Relaxed structures from a DFT study of these cases:
- a 2-atom Rh cluster on β-Si3N4(10-10) with 4.5 NH2 and 4.5 NH per nm²
- a single Rh adatom on β-Si3N4(10-10) with 4.5 NH2 and 4.5 NH per nm²
- a 3-atom Rh cluster on β-Si3N4(10-10) with 4.5 NH2 and 4.5 NH per nm²
- a 4-atom Rh cluster on β-Si3N4(10-10) with 4.5 NH2 and 4.5 NH per nm²
- a 5-atom Rh cluster on β-Si3N4(10-10) with 4.5 NH2 and 4.5 NH per nm²
- a 6-atom Rh cluster on β-Si3N4(10-10) with 4.5 NH2 and 4.5 NH per nm²

They can include metastable forms and reference structures, such as a clean host or a free molecule. Learned potentials proposed many of the starting structures, and made any amorphous part.

A slab (H30N54Rh4Si36, net moment 2 μB), relaxed in rev-vdW-DF2 with the first 48 atoms held:
124
Lattice="11.5584 0 0 -1.5723 11.451 0 0 0 27.6" pbc="T T F"
H 10.956 0.417 2
H 8.768 2.326 2
H 6.58 4.234 2
H 4.391 6.142 2
H 2.203 8.051 2
H 0.014 9.96 2
H 4.838 0.961 3.159
H 2.649 2.87 3.159
H 0.461 4.778 3.159
H 9.831 6.686 3.159
H 7.642 8.595 3.159
H 5.454 10.504 3.159
Si 10.872 0.317 3.477
Si 8.683 2.225 3.477
Si 6.495 4.134 3.477
Si 4.306 6.042 3.477
Si 2.118 7.951 3.477
Si -0.071 9.859 3.477
N 5.232 0.477 3.956
N 9.247 0.663 3.975
N 3.044 2.386 3.956
N 7.058 2.571 3.975
N 0.855 4.294 3.956
N 4.87 4.48 3.975
N 10.225 6.203 3.956
N 2.681 6.388 3.975
N 8.037 8.111 3.956
N 0.493 8.297 3.975
N 5.848 10.02 3.956
N 9.863 10.205 3.975
N 0.355 1.511 4.179
N 9.725 3.42 4.179
N 7.536 5.328 4.179
N 5.348 7.237 4.179
N 3.159 9.145 4.179
N 0.971 11.054 4.179
Si 1.998 1.186 4.629
Si -0.19 3.095 4.629
Si 9.18 5.004 4.629
Si 6.991 6.912 4.629
Si 4.803 8.82 4.629
Si 2.614 10.729 4.629
Si 6.138 1.516 4.997
Si 3.95 3.425 4.997
Si 1.761 5.333 4.997
Si -0.427 7.242 4.997
Si 8.943 9.15 4.997
Si 6.754 11.059 4.997
N 7.256 0.598 5.957
N 5.055 2.506 5.954
N 2.875 4.423 5.96
N 0.695 6.328 5.963
N 10.07 8.23 5.96
N 7.873 10.128 5.953
N 2.111 1.29 6.37
N -0.083 3.191 6.376
N 9.284 5.102 6.376
N 7.105 7.018 6.37
N 4.921 8.914 6.354
N 2.716 10.836 6.354
Si 3.258 0.399 7.33
Si 1.057 2.288 7.338
Si 10.425 4.2 7.339
Si 8.233 6.109 7.338
Si 6.061 8.034 7.33
Si 3.874 9.943 7.292
Si 7.391 0.744 7.707
Si 5.201 2.647 7.686
Si 3.011 4.562 7.693
Si 0.835 6.48 7.694
Si 10.197 8.373 7.694
Si 8.002 10.285 7.684
N 9.07 0.437 8.105
N 6.859 2.364 8.105
N 4.65 4.236 8.168
N 2.473 6.147 8.199
N 0.282 8.055 8.203
N 9.651 9.953 8.163
N 4.173 1.441 8.345
N 1.977 3.352 8.325
N -0.209 5.272 8.302
N 9.152 7.17 8.334
N 2.939 8.88 8.309
N 6.965 9.086 8.346
N 4.778 10.983 8.288
N 5.166 6.995 8.417
N 0.768 10.829 8.417
N 0.174 1.276 8.462
N 9.545 3.2 8.481
N 7.34 5.104 8.459
Si 3.538 7.356 8.841
Si 1.347 9.268 8.842
Si 10.072 1.599 8.883
Si 7.886 3.505 8.883
Si 5.692 5.412 8.88
Si -0.873 11.134 8.88
H 2.225 2.975 9.239
H 8.687 7.412 9.209
H 4.457 1.05 9.26
H -0.344 5.203 9.308
H 6.537 9.312 9.26
H 4.677 10.869 9.325
N 9.828 1.41 10.629
N 7.731 3.244 10.63
N 5.532 5.139 10.597
N 3.497 7.408 10.617
N 1.41 9.245 10.618
N -1.12 10.923 10.592
H 10.337 0.58 10.957
Rh 7.675 1.068 11.031
H 6.843 3.655 10.953
H 4.685 4.717 10.97
H 4.318 6.96 11.024
Rh 3.594 9.638 11.029
H 0.849 10.004 11.006
H 10.073 10.049 10.961
H 2.678 6.995 11.075
H 1.112 8.389 11.095
H 10.174 2.204 11.179
H 8.476 3.692 11.174
H 0.935 0.022 11.301
H 5.999 5.729 11.285
Rh 5.475 0.45 11.838
Rh 5.773 10.27 11.872

A slab (H30N54Rh4Si36), relaxed in PBEsol with the first 48 atoms held:
124
Lattice="11.5584 0 0 -1.5723 11.451 0 0 0 27.6" pbc="T T F"
H 10.956 0.417 2
H 8.768 2.326 2
H 6.58 4.234 2
H 4.391 6.142 2
H 2.203 8.051 2
H 0.014 9.96 2
H 4.838 0.961 3.159
H 2.649 2.87 3.159
H 0.461 4.778 3.159
H 9.831 6.686 3.159
H 7.642 8.595 3.159
H 5.454 10.504 3.159
Si 10.872 0.317 3.477
Si 8.683 2.225 3.477
Si 6.495 4.134 3.477
Si 4.306 6.042 3.477
Si 2.118 7.951 3.477
Si -0.071 9.859 3.477
N 5.232 0.477 3.956
N 9.247 0.663 3.975
N 3.044 2.386 3.956
N 7.058 2.571 3.975
N 0.855 4.294 3.956
N 4.87 4.48 3.975
N 10.225 6.203 3.956
N 2.681 6.388 3.975
N 8.037 8.111 3.956
N 0.493 8.297 3.975
N 5.848 10.02 3.956
N 9.863 10.205 3.975
N 0.355 1.511 4.179
N 9.725 3.42 4.179
N 7.536 5.328 4.179
N 5.348 7.237 4.179
N 3.159 9.145 4.179
N 0.971 11.054 4.179
Si 1.998 1.186 4.629
Si -0.19 3.095 4.629
Si 9.18 5.004 4.629
Si 6.991 6.912 4.629
Si 4.803 8.82 4.629
Si 2.614 10.729 4.629
Si 6.138 1.516 4.997
Si 3.95 3.425 4.997
Si 1.761 5.333 4.997
Si -0.427 7.242 4.997
Si 8.943 9.15 4.997
Si 6.754 11.059 4.997
N 0.697 6.324 5.936
N 10.055 8.234 5.935
N 7.866 10.136 5.94
N 7.263 0.605 5.952
N 5.074 2.508 5.961
N 2.877 4.404 5.952
N 2.082 1.247 6.371
N -0.072 3.197 6.368
N 9.33 5.149 6.377
N 7.111 7.032 6.372
N 4.912 8.931 6.362
N 2.7 10.816 6.365
Si 3.206 0.328 7.346
Si 1.042 2.264 7.324
Si 10.434 4.206 7.327
Si 8.241 6.113 7.327
Si 6.031 8.013 7.324
Si 3.824 9.894 7.327
Si 7.368 0.731 7.681
Si 5.198 2.638 7.694
Si 3.027 4.544 7.678
Si 0.884 6.519 7.655
Si 10.228 8.455 7.65
Si 7.994 10.291 7.658
N 0.349 8.153 7.972
N 2.501 6.123 8.129
N 9.635 10.016 8.095
N 9.009 0.402 8.15
N 6.836 2.302 8.207
N 4.657 4.212 8.185
N 4.151 1.418 8.301
N 1.947 3.357 8.311
N -0.167 5.268 8.334
N 9.154 7.22 8.345
N 6.983 9.057 8.326
N 4.772 10.956 8.326
N 0.144 1.274 8.441
N 9.521 3.171 8.385
N 7.325 5.081 8.376
N 5.136 7.002 8.418
N 2.949 8.881 8.403
N 0.765 10.809 8.498
Si 10.053 1.59 8.848
Si 7.885 3.523 8.876
Si 5.688 5.431 8.886
Si 3.479 7.331 8.872
Si -0.866 11.123 8.893
H 0.369 4.699 9.001
H 8.489 7.69 8.98
H 6.459 9.369 9.147
H 4.229 11.271 9.133
Si 1.352 9.246 9.171
H 3.932 1.411 9.297
H 2.106 3.057 9.273
Rh -0.624 7.043 9.628
N 9.868 1.317 10.564
N 7.682 3.495 10.601
N 5.479 5.342 10.605
N 3.29 7.14 10.635
N -1.033 11 10.649
N 2.236 9.835 10.737
H 3.26 9.9 10.736
H 11.22 0.044 10.926
H 9.024 0.826 10.855
H 3.55 6.178 10.911
H 5.941 4.488 10.957
Rh 1.334 7.938 11.04
H 1.312 0.045 11.11
H 7.791 2.591 11.056
H 8.273 4.185 11.082
H 5.935 6.125 11.084
H 10.078 2.083 11.205
H 3.95 7.736 11.151
Rh -0.894 8.947 11.161
H 1.826 10.433 11.454
Rh -0.577 6.668 12.015

A slab (H30N54Rh4Si36), relaxed in rev-vdW-DF2 with the first 48 atoms held:
124
Lattice="11.5584 0 0 -1.5723 11.451 0 0 0 27.6" pbc="T T F"
H 10.956 0.417 2
H 8.768 2.326 2
H 6.58 4.234 2
H 4.391 6.142 2
H 2.203 8.051 2
H 0.014 9.96 2
H 4.838 0.961 3.159
H 2.649 2.87 3.159
H 0.461 4.778 3.159
H 9.831 6.686 3.159
H 7.642 8.595 3.159
H 5.454 10.504 3.159
Si 10.872 0.317 3.477
Si 8.683 2.225 3.477
Si 6.495 4.134 3.477
Si 4.306 6.042 3.477
Si 2.118 7.951 3.477
Si -0.071 9.859 3.477
N 5.232 0.477 3.956
N 9.247 0.663 3.975
N 3.044 2.386 3.956
N 7.058 2.571 3.975
N 0.855 4.294 3.956
N 4.87 4.48 3.975
N 10.225 6.203 3.956
N 2.681 6.388 3.975
N 8.037 8.111 3.956
N 0.493 8.297 3.975
N 5.848 10.02 3.956
N 9.863 10.205 3.975
N 0.355 1.511 4.179
N 9.725 3.42 4.179
N 7.536 5.328 4.179
N 5.348 7.237 4.179
N 3.159 9.145 4.179
N 0.971 11.054 4.179
Si 1.998 1.186 4.629
Si -0.19 3.095 4.629
Si 9.18 5.004 4.629
Si 6.991 6.912 4.629
Si 4.803 8.82 4.629
Si 2.614 10.729 4.629
Si 6.138 1.516 4.997
Si 3.95 3.425 4.997
Si 1.761 5.333 4.997
Si -0.427 7.242 4.997
Si 8.943 9.15 4.997
Si 6.754 11.059 4.997
N 0.697 6.324 5.941
N 10.057 8.235 5.938
N 7.864 10.134 5.948
N 7.258 0.6 5.958
N 5.069 2.505 5.965
N 2.875 4.406 5.958
N 2.084 1.246 6.377
N -0.075 3.193 6.374
N 9.324 5.143 6.382
N 7.104 7.023 6.377
N 4.909 8.922 6.365
N 2.695 10.807 6.368
Si 1.043 2.265 7.336
Si 10.431 4.204 7.337
Si 8.236 6.107 7.338
Si 6.028 8.01 7.333
Si 3.827 9.895 7.328
Si 3.205 0.326 7.357
Si 7.373 0.737 7.69
Si 5.199 2.637 7.702
Si 3.027 4.546 7.689
Si 0.882 6.517 7.662
Si 10.229 8.454 7.655
Si 7.998 10.296 7.67
N 0.337 8.136 8.014
N 2.499 6.128 8.147
N 9.641 10.015 8.11
N 9.015 0.41 8.161
N 6.841 2.309 8.21
N 4.662 4.218 8.186
N 4.15 1.419 8.311
N 1.952 3.355 8.322
N -0.173 5.277 8.339
N 9.154 7.219 8.348
N 6.986 9.057 8.328
N 4.774 10.959 8.319
N 9.525 3.178 8.413
N 7.329 5.087 8.409
N 5.143 7.005 8.447
N 2.963 8.881 8.417
N 0.147 1.278 8.462
N 0.761 10.799 8.507
Si 10.055 1.597 8.875
Si 7.884 3.524 8.903
Si 5.687 5.428 8.912
Si 3.486 7.33 8.892
Si -0.867 11.128 8.911
H 8.499 7.675 8.996
H 0.308 4.742 9.068
Si 1.388 9.257 9.178
H 6.54 9.294 9.215
H 4.347 11.151 9.225
H 4.084 1.29 9.32
H 2.121 3.045 9.279
Rh -0.664 7.051 9.718
N 9.866 1.328 10.591
N 7.651 3.463 10.622
N 5.44 5.332 10.627
N 3.252 7.177 10.656
N -1.028 10.978 10.673
N 2.246 9.937 10.751
H 3.265 9.925 10.844
H 9.037 0.825 10.9
H 11.248 0.038 10.965
H 5.841 4.466 11.004
H 3.402 6.206 10.957
H 7.732 2.553 11.069
H 8.208 4.146 11.147
H 5.878 6.103 11.14
Rh 1.286 8.036 11.101
H -0.243 11.445 11.142
H 10.09 2.088 11.234
H 3.941 7.723 11.188
Rh -1.003 8.914 11.313
H 1.834 10.571 11.435
Rh -0.553 6.609 12.104

A slab (H30N54Rh5Si36, net moment 3 μB), relaxed in r2SCAN+rVV10 with the first 48 atoms held:
125
Lattice="11.5584 0 0 -1.5723 11.451 0 0 0 27.6" pbc="T T F"
H 10.956 0.417 2
H 8.768 2.326 2
H 6.58 4.234 2
H 4.391 6.142 2
H 2.203 8.051 2
H 0.014 9.96 2
H 4.838 0.961 3.159
H 2.649 2.87 3.159
H 0.461 4.778 3.159
H 9.831 6.686 3.159
H 7.642 8.595 3.159
H 5.454 10.504 3.159
Si 10.872 0.317 3.477
Si 8.683 2.225 3.477
Si 6.495 4.134 3.477
Si 4.306 6.042 3.477
Si 2.118 7.951 3.477
Si -0.071 9.859 3.477
N 5.232 0.477 3.956
N 9.247 0.663 3.975
N 3.044 2.386 3.956
N 7.058 2.571 3.975
N 0.855 4.294 3.956
N 4.87 4.48 3.975
N 10.225 6.203 3.956
N 2.681 6.388 3.975
N 8.037 8.111 3.956
N 0.493 8.297 3.975
N 5.848 10.02 3.956
N 9.863 10.205 3.975
N 0.355 1.511 4.179
N 9.725 3.42 4.179
N 7.536 5.328 4.179
N 5.348 7.237 4.179
N 3.159 9.145 4.179
N 0.971 11.054 4.179
Si 1.998 1.186 4.629
Si -0.19 3.095 4.629
Si 9.18 5.004 4.629
Si 6.991 6.912 4.629
Si 4.803 8.82 4.629
Si 2.614 10.729 4.629
Si 6.138 1.516 4.997
Si 3.95 3.425 4.997
Si 1.761 5.333 4.997
Si -0.427 7.242 4.997
Si 8.943 9.15 4.997
Si 6.754 11.059 4.997
N 7.246 0.603 5.948
N 5.062 2.501 5.944
N 10.06 8.223 5.95
N 7.871 10.132 5.925
N 2.874 4.408 5.951
N 0.693 6.326 5.956
N 2.077 1.274 6.359
N -0.104 3.162 6.357
N 9.284 5.086 6.355
N 7.11 7.014 6.358
N 4.947 8.948 6.364
N 2.713 10.833 6.358
Si 3.188 0.351 7.295
Si 0.991 2.234 7.33
Si 10.387 4.143 7.315
Si 8.211 6.064 7.301
Si 6.043 8.004 7.312
Si 3.835 9.887 7.281
Si 8.02 10.326 7.647
Si 7.45 0.768 7.684
Si 5.173 2.651 7.658
Si 2.97 4.525 7.68
Si 0.808 6.434 7.689
Si 10.187 8.349 7.674
N 9.094 0.467 7.991
N 9.648 9.926 8.118
N 6.8 2.333 8.168
N 4.605 4.192 8.157
N 2.441 6.094 8.189
N 0.253 8.006 8.195
N 4.164 1.389 8.285
N 1.946 3.298 8.291
N 7.284 5.049 8.347
N -0.25 5.231 8.28
N 5.123 6.958 8.338
N 9.104 7.157 8.302
N 2.925 8.851 8.307
N 7.015 9.046 8.318
N 4.678 11.043 8.305
N 0.133 1.218 8.431
N 9.491 3.148 8.388
N 0.741 10.777 8.375
H 5.454 0.256 8.503
H 7.69 8.38 8.73
Si 5.658 5.391 8.819
Si 3.495 7.308 8.847
Si 1.314 9.214 8.833
Si -0.909 11.11 8.847
Si 7.909 3.512 8.893
Si 10.076 1.62 9.098
H 3.793 1.559 9.211
H 9.328 6.815 9.227
H 1.65 3.373 9.255
H -0.209 5.009 9.265
Rh 4.943 10.686 10.3
Rh 7.209 1.588 10.427
N 5.434 5.242 10.518
Rh 7.141 9.946 10.486
N 3.297 7.295 10.559
N 1.219 9.199 10.566
N -0.92 10.898 10.624
N 10.761 2.47 10.707
N 7.858 3.633 10.651
H -0.16 10.201 10.829
H 10.513 3.417 10.966
H 5.066 4.411 10.953
H 3.627 6.438 10.983
H 3.757 8.075 11.027
H 1.408 8.279 10.953
H 1.926 9.814 10.97
H 0.922 0.32 11.076
Rh 9.445 0.766 11.069
H 0.111 2.273 11.107
H 7.2 4.28 11.064
H 8.683 3.506 11.217
H 5.758 5.933 11.178
Rh 9.12 10.139 11.779

A slab (H30N54Rh5Si36, net moment 1 μB), relaxed in r2SCAN+rVV10 with the first 48 atoms held:
125
Lattice="11.5584 0 0 -1.5723 11.451 0 0 0 27.6" pbc="T T F"
H 10.956 0.417 2
H 8.768 2.326 2
H 6.58 4.234 2
H 4.391 6.142 2
H 2.203 8.051 2
H 0.014 9.96 2
H 4.838 0.961 3.159
H 2.649 2.87 3.159
H 0.461 4.778 3.159
H 9.831 6.686 3.159
H 7.642 8.595 3.159
H 5.454 10.504 3.159
Si 10.872 0.317 3.477
Si 8.683 2.225 3.477
Si 6.495 4.134 3.477
Si 4.306 6.042 3.477
Si 2.118 7.951 3.477
Si -0.071 9.859 3.477
N 5.232 0.477 3.956
N 9.247 0.663 3.975
N 3.044 2.386 3.956
N 7.058 2.571 3.975
N 0.855 4.294 3.956
N 4.87 4.48 3.975
N 10.225 6.203 3.956
N 2.681 6.388 3.975
N 8.037 8.111 3.956
N 0.493 8.297 3.975
N 5.848 10.02 3.956
N 9.863 10.205 3.975
N 0.355 1.511 4.179
N 9.725 3.42 4.179
N 7.536 5.328 4.179
N 5.348 7.237 4.179
N 3.159 9.145 4.179
N 0.971 11.054 4.179
Si 1.998 1.186 4.629
Si -0.19 3.095 4.629
Si 9.18 5.004 4.629
Si 6.991 6.912 4.629
Si 4.803 8.82 4.629
Si 2.614 10.729 4.629
Si 6.138 1.516 4.997
Si 3.95 3.425 4.997
Si 1.761 5.333 4.997
Si -0.427 7.242 4.997
Si 8.943 9.15 4.997
Si 6.754 11.059 4.997
N 5.06 2.495 5.943
N 2.877 4.41 5.936
N 0.692 6.329 5.922
N 10.05 8.222 5.941
N 7.261 0.601 5.964
N 7.876 10.15 5.958
N 7.105 7.016 6.349
N 2.115 1.267 6.362
N -0.054 3.217 6.369
N 9.282 5.11 6.358
N 4.888 8.9 6.355
N 2.704 10.787 6.367
Si 3.218 0.329 7.319
Si 1.048 2.264 7.306
Si 10.41 4.189 7.296
Si 8.203 6.085 7.308
Si 6.021 7.984 7.298
Si 3.815 9.857 7.333
Si 0.856 6.513 7.634
Si 7.374 0.712 7.701
Si 5.178 2.617 7.664
Si 3.026 4.586 7.659
Si 10.168 8.356 7.66
Si 7.981 10.278 7.691
N 2.494 6.183 8.039
N 4.643 4.188 8.13
N 0.249 8.06 8.097
N 9.016 0.401 8.239
N 6.8 2.284 8.182
N 9.613 9.916 8.167
N 0.14 1.212 8.333
N 4.116 1.423 8.3
N 9.485 3.16 8.335
N 1.986 3.327 8.309
N -0.234 5.299 8.274
N 5.157 6.945 8.344
N 9.151 7.124 8.302
N 6.945 9.054 8.285
N 4.747 10.948 8.292
N 7.302 5.056 8.38
N 2.928 8.86 8.442
N 0.753 10.773 8.424
Si 7.86 3.483 8.834
Si 5.653 5.393 8.821
Si -0.891 11.102 8.839
Si 10.107 1.633 8.86
Si 1.306 9.174 8.866
H 2.48 2.782 9.01
H 10.696 5.727 8.952
Si 3.586 7.329 9.082
H 4.373 1.051 9.204
H 8.743 7.327 9.204
H 6.591 9.157 9.226
H 4.79 10.714 9.275
Rh 1.288 4.874 9.791
N 7.819 3.255 10.546
N -1.048 10.895 10.549
N 10.182 1.743 10.612
N 5.405 5.23 10.567
N 1.127 8.919 10.611
N 4.429 8.063 10.666
H 5.423 7.967 10.844
H 5.155 4.295 10.864
H 0.314 9.453 10.932
H 9.74 10.376 10.94
H 9.261 1.975 10.987
H 6.94 3.058 10.997
Rh 3.437 6.197 10.961
H 10.548 0.91 11.053
H 8.383 3.879 11.116
H 1.926 9.287 11.12
H 0.884 0.147 11.184
Rh -0.016 3.4 11.245
H 6.141 5.573 11.177
Rh 1.087 6.811 11.328
H 4.04 8.732 11.316
Rh 1.726 4.635 12.249

A slab (H30N54Rh5Si36, net moment 3 μB), relaxed in PBEsol with the first 48 atoms held:
125
Lattice="11.5584 0 0 -1.5723 11.451 0 0 0 27.6" pbc="T T F"
H 10.956 0.417 2
H 8.768 2.326 2
H 6.58 4.234 2
H 4.391 6.142 2
H 2.203 8.051 2
H 0.014 9.96 2
H 4.838 0.961 3.159
H 2.649 2.87 3.159
H 0.461 4.778 3.159
H 9.831 6.686 3.159
H 7.642 8.595 3.159
H 5.454 10.504 3.159
Si 10.872 0.317 3.477
Si 8.683 2.225 3.477
Si 6.495 4.134 3.477
Si 4.306 6.042 3.477
Si 2.118 7.951 3.477
Si -0.071 9.859 3.477
N 5.232 0.477 3.956
N 9.247 0.663 3.975
N 3.044 2.386 3.956
N 7.058 2.571 3.975
N 0.855 4.294 3.956
N 4.87 4.48 3.975
N 10.225 6.203 3.956
N 2.681 6.388 3.975
N 8.037 8.111 3.956
N 0.493 8.297 3.975
N 5.848 10.02 3.956
N 9.863 10.205 3.975
N 0.355 1.511 4.179
N 9.725 3.42 4.179
N 7.536 5.328 4.179
N 5.348 7.237 4.179
N 3.159 9.145 4.179
N 0.971 11.054 4.179
Si 1.998 1.186 4.629
Si -0.19 3.095 4.629
Si 9.18 5.004 4.629
Si 6.991 6.912 4.629
Si 4.803 8.82 4.629
Si 2.614 10.729 4.629
Si 6.138 1.516 4.997
Si 3.95 3.425 4.997
Si 1.761 5.333 4.997
Si -0.427 7.242 4.997
Si 8.943 9.15 4.997
Si 6.754 11.059 4.997
N 5.055 2.501 5.943
N 7.872 10.13 5.928
N 7.244 0.6 5.96
N 2.878 4.414 5.957
N 0.698 6.331 5.966
N 10.066 8.226 5.953
N 2.063 1.272 6.372
N -0.102 3.158 6.366
N 9.291 5.085 6.359
N 7.117 7.013 6.361
N 4.954 8.957 6.37
N 2.714 10.839 6.367
Si 3.189 0.361 7.309
Si 10.402 4.15 7.328
Si 8.227 6.069 7.308
Si 6.051 8.008 7.314
Si 3.851 9.908 7.295
Si 0.98 2.228 7.364
Si 7.457 0.79 7.713
Si 5.177 2.666 7.657
Si 2.971 4.532 7.688
Si 0.816 6.45 7.703
Si 10.214 8.374 7.676
Si 8.039 10.34 7.654
N 9.118 0.487 7.975
N 6.805 2.371 8.139
N 9.675 9.954 8.101
N 4.609 4.207 8.176
N 2.446 6.101 8.215
N 0.273 8.028 8.218
N 4.18 1.395 8.305
N 1.956 3.297 8.315
N -0.244 5.249 8.297
N 5.132 6.963 8.346
N 9.114 7.186 8.309
N 2.947 8.86 8.324
N 7.071 9.014 8.32
N 4.678 11.068 8.339
N 9.527 3.172 8.436
N 7.314 5.069 8.384
N 0.751 10.803 8.42
H 5.431 0.292 8.54
N 0.132 1.25 8.525
H 7.829 8.299 8.565
Si 5.681 5.398 8.835
Si 7.92 3.494 8.903
Si 3.51 7.315 8.862
Si 1.34 9.239 8.862
Si -0.91 11.122 8.908
H 3.748 1.617 9.204
Si 10.012 1.603 9.17
H 1.607 3.428 9.264
H -0.288 5.077 9.3
H 9.293 6.881 9.267
Rh 5.116 10.697 10.274
Rh 7.193 9.683 10.383
Rh 7.585 1.494 10.457
N 5.532 5.183 10.559
N 3.323 7.293 10.585
N 1.296 9.229 10.607
N 7.823 3.558 10.675
N -0.905 10.776 10.671
N 10.709 2.251 10.84
H 4.747 4.636 10.909
H -0.074 10.113 10.855
H 0.161 2.193 10.988
H 6.996 4.087 11.012
H 3.516 6.394 11.026
H 1.579 8.306 10.969
H 2.016 9.878 10.961
Rh 9.609 0.437 11.115
H 3.897 8.013 11.05
H 0.818 0.189 11.21
H 8.664 3.879 11.155
H 5.74 5.976 11.167
H 10.33 2.984 11.44
Rh 9.181 9.784 11.693

A slab (H30N54Rh5Si36, net moment 3 μB), relaxed in rev-vdW-DF2 with the first 48 atoms held:
125
Lattice="11.5584 0 0 -1.5723 11.451 0 0 0 27.6" pbc="T T F"
H 10.956 0.417 2
H 8.768 2.326 2
H 6.58 4.234 2
H 4.391 6.142 2
H 2.203 8.051 2
H 0.014 9.96 2
H 4.838 0.961 3.159
H 2.649 2.87 3.159
H 0.461 4.778 3.159
H 9.831 6.686 3.159
H 7.642 8.595 3.159
H 5.454 10.504 3.159
Si 10.872 0.317 3.477
Si 8.683 2.225 3.477
Si 6.495 4.134 3.477
Si 4.306 6.042 3.477
Si 2.118 7.951 3.477
Si -0.071 9.859 3.477
N 5.232 0.477 3.956
N 9.247 0.663 3.975
N 3.044 2.386 3.956
N 7.058 2.571 3.975
N 0.855 4.294 3.956
N 4.87 4.48 3.975
N 10.225 6.203 3.956
N 2.681 6.388 3.975
N 8.037 8.111 3.956
N 0.493 8.297 3.975
N 5.848 10.02 3.956
N 9.863 10.205 3.975
N 0.355 1.511 4.179
N 9.725 3.42 4.179
N 7.536 5.328 4.179
N 5.348 7.237 4.179
N 3.159 9.145 4.179
N 0.971 11.054 4.179
Si 1.998 1.186 4.629
Si -0.19 3.095 4.629
Si 9.18 5.004 4.629
Si 6.991 6.912 4.629
Si 4.803 8.82 4.629
Si 2.614 10.729 4.629
Si 6.138 1.516 4.997
Si 3.95 3.425 4.997
Si 1.761 5.333 4.997
Si -0.427 7.242 4.997
Si 8.943 9.15 4.997
Si 6.754 11.059 4.997
N 5.056 2.499 5.949
N 7.873 10.134 5.935
N 7.245 0.6 5.96
N 2.877 4.411 5.96
N 0.696 6.33 5.968
N 10.063 8.225 5.96
N 2.067 1.267 6.373
N -0.105 3.155 6.369
N 9.288 5.08 6.364
N 7.118 7.016 6.365
N 4.952 8.953 6.374
N 2.718 10.837 6.372
Si 3.192 0.358 7.318
Si 10.398 4.145 7.337
Si 8.224 6.066 7.316
Si 6.049 8.005 7.324
Si 3.853 9.903 7.307
Si 0.986 2.23 7.362
Si 7.459 0.791 7.704
Si 5.183 2.665 7.668
Si 2.975 4.534 7.696
Si 0.816 6.446 7.71
Si 10.207 8.368 7.689
Si 8.035 10.341 7.663
N 9.107 0.484 8.012
N 9.668 9.95 8.126
N 6.813 2.367 8.156
N 4.614 4.207 8.182
N 2.453 6.107 8.211
N 0.273 8.026 8.225
N 4.176 1.398 8.313
N 1.953 3.302 8.319
N -0.243 5.242 8.309
N 9.117 7.172 8.322
N 2.952 8.866 8.349
N 7.045 9.034 8.339
N 9.518 3.16 8.441
N 7.306 5.063 8.388
N 5.139 6.966 8.374
N 0.756 10.798 8.433
N 4.697 11.062 8.354
N 0.14 1.242 8.516
H 5.458 0.273 8.557
H 7.763 8.338 8.668
Si 7.919 3.504 8.925
Si 5.677 5.396 8.859
Si 3.51 7.315 8.887
Si 1.339 9.231 8.882
Si -0.901 11.12 8.916
H 3.789 1.578 9.242
Si 10.047 1.613 9.174
H 1.651 3.392 9.29
H -0.237 5.038 9.309
H 9.32 6.846 9.268
Rh 5.036 10.755 10.361
Rh 7.152 9.756 10.474
Rh 7.523 1.548 10.594
N 5.484 5.206 10.57
N 3.307 7.27 10.609
N 1.278 9.216 10.627
N 7.916 3.63 10.706
N -0.912 10.819 10.695
N 10.796 2.329 10.841
H -0.095 10.159 10.889
H 0.238 2.211 11.015
H 4.943 4.455 10.991
H 3.597 6.381 11.014
H 1.478 8.286 11.012
H 2.012 9.832 11.007
Rh 9.618 0.514 11.137
H 8.819 3.872 11.113
H 7.176 4.209 11.115
H 3.821 8.019 11.091
H 0.84 0.237 11.216
H 5.778 5.921 11.233
H 10.453 3.062 11.466
Rh 9.178 9.806 11.761
